Relaxed structures: P4/mmm TiAl(001) on Fm-3m CrN(100)

9 cells of TiAl(001) on 4 of CrN(100), with [010] along [001]; the film is strained by +0.3% and −3.1% in the plane and +1.6% along its normal. The learned potential PET-MAD placed the film on the substrate, for up to three pairs of terminations. DFT then relaxed up to 6 Å on each side of the interface, with the rest of the substrate held and the rest of the film rigid, and the same atoms of each slab alone.

The strained slab of P4/mmm TiAl(001) alone (27 Al and 27 Ti atoms), relaxed in r2SCAN+rVV10:
54
Lattice="5.9706 5.7655 0 -5.9706 5.7655 0 0 0 24" pbc="T T F"
Ti -0.991 1.915 6.946
Ti -2.981 3.837 6.946
Ti 0.999 3.837 6.946
Ti -4.971 5.759 6.946
Ti -0.991 5.759 6.946
Ti 2.99 5.759 6.946
Ti -2.981 7.68 6.946
Ti 0.999 7.68 6.946
Ti -0.991 9.602 6.946
Al 0.999 1.915 8.914
Al -0.991 3.837 8.914
Al 2.99 3.837 8.914
Al -2.981 5.759 8.914
Al 0.999 5.759 8.914
Al 4.98 5.759 8.914
Al -0.991 7.68 8.914
Al 2.99 7.68 8.914
Al 0.999 9.602 8.914
Ti -0.991 1.915 10.982
Ti -2.981 3.837 10.982
Ti 0.999 3.837 10.982
Ti -4.971 5.759 10.982
Ti -0.991 5.759 10.982
Ti 2.989 5.759 10.982
Ti -2.981 7.681 10.982
Ti 0.999 7.681 10.982
Ti -0.991 9.603 10.982
Al 0.999 1.915 13.006
Al -0.991 3.837 13.006
Al 2.99 3.837 13.006
Al -2.981 5.759 13.006
Al 0.999 5.759 13.006
Al 4.98 5.759 13.006
Al -0.991 7.681 13.006
Al 2.99 7.681 13.006
Al 0.999 9.603 13.006
Ti -0.989 1.915 15.079
Ti -2.979 3.837 15.079
Ti 1.001 3.837 15.079
Ti -4.97 5.759 15.079
Ti -0.989 5.759 15.079
Ti 2.991 5.759 15.079
Ti -2.979 7.68 15.079
Ti 1.001 7.68 15.079
Ti -0.989 9.602 15.079
Al 0.999 1.916 17.043
Al -0.991 3.838 17.043
Al 2.99 3.838 17.043
Al -2.981 5.76 17.043
Al 1 5.76 17.043
Al 4.98 5.76 17.043
Al -0.991 7.682 17.043
Al 2.99 7.682 17.043
Al 0.999 9.603 17.043

The strained slab of P4/mmm TiAl(001) alone (27 Al and 27 Ti atoms), relaxed in r2SCAN+rVV10:
54
Lattice="5.9706 5.7655 0 -5.9706 5.7655 0 0 0 24" pbc="T T F"
Al 0.979 0.954 6.956
Al -1.012 2.875 6.956
Al 2.969 2.876 6.956
Al -3.001 4.798 6.956
Al 0.979 4.797 6.957
Al 4.958 4.798 6.956
Al -1.012 6.72 6.957
Al 2.968 6.72 6.957
Al 0.978 8.642 6.957
Ti 0.98 2.874 8.924
Ti -1.01 4.797 8.922
Ti 2.97 4.797 8.923
Ti -3.001 6.719 8.924
Ti 0.98 6.719 8.923
Ti 4.96 6.718 8.923
Ti -1.01 8.641 8.923
Ti 2.97 8.641 8.923
Ti 0.979 10.563 8.924
Al 0.979 0.954 10.996
Al -1.012 2.876 10.996
Al 2.969 2.876 10.996
Al -3.001 4.798 10.996
Al 0.979 4.798 10.996
Al 4.959 4.798 10.996
Al -1.012 6.72 10.996
Al 2.969 6.72 10.996
Al 0.979 8.642 10.996
Ti 0.98 2.875 13.04
Ti -1.01 4.797 13.04
Ti 2.97 4.797 13.04
Ti -3 6.719 13.04
Ti 0.98 6.719 13.04
Ti 4.96 6.719 13.04
Ti -1.01 8.641 13.04
Ti 2.97 8.641 13.04
Ti 0.98 10.563 13.04
Al 0.979 0.955 15.083
Al -1.011 2.877 15.083
Al 2.969 2.877 15.083
Al -3.002 4.799 15.083
Al 0.979 4.799 15.083
Al 4.959 4.799 15.083
Al -1.011 6.721 15.083
Al 2.969 6.721 15.083
Al 0.979 8.643 15.083
Ti 0.976 2.873 17.044
Ti -1.014 4.795 17.044
Ti 2.967 4.795 17.044
Ti -3.004 6.717 17.044
Ti 0.977 6.717 17.044
Ti 4.957 6.717 17.044
Ti -1.014 8.638 17.044
Ti 2.967 8.638 17.044
Ti 0.976 10.56 17.044
